Relaxed structures: Mg2FeGa3

Films of Mg2FeGa3 were cut with (010) or (110) faces. Each has the bulk's composition, and bare surfaces. Indices refer to the conventional cell of the ordered crystal (Cmcm). The in-plane lattice was held at the bulk's, and all atoms relaxed.

Mg2FeGa3 (Cmcm), spin-polarized, relaxed in PBEsol:
{"group": "Cmcm", "cell": {"a": 5.294, "b": 8.488, "c": 8.383}, "sites": [["Fe", "4c", 0, 0.1576, 0.25], ["Ga", "4a", 0, 0, 0], ["Ga", "8g", 0.2376, 0.4073, 0.25], ["Mg", "8f", 0, 0.328, 0.5654]]}

The (010) surface of Mg2FeGa3 (Cmcm), 8.5 Å film, spin-polarized, relaxed in r2SCAN:
24
Lattice="8.4625 0 0 0 5.3753 0 0 0 20.1622" pbc="T T F"
Mg 0.624 0 6.403
Mg 3.607 0 6.403
Fe 2.116 2.688 6.694
Ga 6.347 1.233 7.169
Ga 6.347 4.142 7.169
Ga 4.301 2.688 7.703
Ga 8.393 2.688 7.703
Ga 2.116 1.292 8.734
Ga 2.116 4.083 8.734
Fe 6.347 2.688 9.327
Mg 4.767 0 9.453
Mg 7.927 0 9.453
Mg 0.535 2.688 10.709
Mg 3.696 2.688 10.709
Fe 2.116 0 10.835
Ga 6.347 1.396 11.428
Ga 6.347 3.98 11.428
Ga 0.07 0 12.459
Ga 4.162 0 12.459
Ga 2.116 1.455 12.993
Ga 2.116 3.921 12.993
Fe 6.347 0 13.469
Mg 4.855 2.688 13.759
Mg 7.839 2.688 13.759

The (010) surface of Mg2FeGa3 (Cmcm), 8.5 Å film, spin-polarized, relaxed in PBEsol:
24
Lattice="8.3824 0 0 0 5.2939 0 0 0 20.1622" pbc="T T F"
Mg 0.624 0 6.426
Mg 3.568 0 6.426
Fe 2.096 2.647 6.854
Ga 6.287 1.264 6.981
Ga 6.287 4.03 6.981
Ga 4.284 2.647 7.829
Ga 8.289 2.647 7.829
Ga 2.096 1.272 8.805
Ga 2.096 4.021 8.805
Fe 6.287 2.647 9.34
Mg 4.746 0 9.386
Mg 7.828 0 9.386
Fe 2.096 0 10.822
Mg 0.555 2.647 10.776
Mg 3.636 2.647 10.776
Ga 6.287 1.374 11.358
Ga 6.287 3.919 11.358
Ga 0.093 0 12.334
Ga 4.098 0 12.334
Ga 2.096 1.383 13.181
Ga 2.096 3.911 13.181
Fe 6.287 0 13.308
Mg 4.815 2.647 13.736
Mg 7.759 2.647 13.736

The (110) surface of Mg2FeGa3 (Cmcm), 9.0 Å film, spin-polarized, relaxed in r2SCAN:
24
Lattice="8.4625 0 0 0 5.0605 0 0 0 20.6779" pbc="T T F"
Ga 6.347 2.231 6.333
Mg 4.745 4.798 6.724
Mg 7.948 4.798 6.724
Ga 2.116 3.646 7.075
Fe 2.116 1.03 7.499
Ga 0.017 2.24 7.974
Ga 4.215 2.24 7.974
Ga 6.347 0.87 8.848
Fe 6.347 3.397 8.75
Mg 0.574 4.598 9.577
Mg 3.658 4.598 9.577
Ga 2.116 2.175 9.705
Ga 6.347 4.517 10.973
Mg 4.805 2.095 11.101
Mg 7.889 2.095 11.101
Ga 2.116 0.762 11.83
Fe 2.116 3.296 11.928
Ga 4.248 4.452 12.704
Ga 8.446 4.452 12.704
Fe 6.347 0.602 13.179
Ga 6.347 3.046 13.603
Mg 0.514 1.895 13.954
Mg 3.717 1.895 13.954
Ga 2.116 4.462 14.345

The (110) surface of Mg2FeGa3 (Cmcm), 9.0 Å film, spin-polarized, relaxed in PBEsol:
24
Lattice="8.3824 0 0 0 5.0019 0 0 0 20.6779" pbc="T T F"
Ga 6.287 2.187 6.3
Mg 4.675 4.738 6.708
Mg 7.899 4.738 6.708
Ga 2.096 3.619 7.157
Fe 2.096 1.007 7.653
Ga 0.006 2.206 7.988
Ga 4.186 2.206 7.988
Ga 6.287 0.839 8.777
Fe 6.287 3.356 8.78
Mg 0.575 4.548 9.581
Mg 3.616 4.548 9.581
Ga 2.096 2.155 9.753
Ga 6.287 4.46 10.925
Mg 4.767 2.067 11.097
Mg 7.807 2.067 11.097
Ga 2.096 0.774 11.901
Fe 2.096 3.259 11.897
Ga 4.197 4.408 12.69
Ga 8.377 4.408 12.69
Fe 6.287 0.606 13.025
Ga 6.287 2.996 13.52
Mg 0.484 1.877 13.97
Mg 3.707 1.877 13.97
Ga 2.096 4.428 14.378
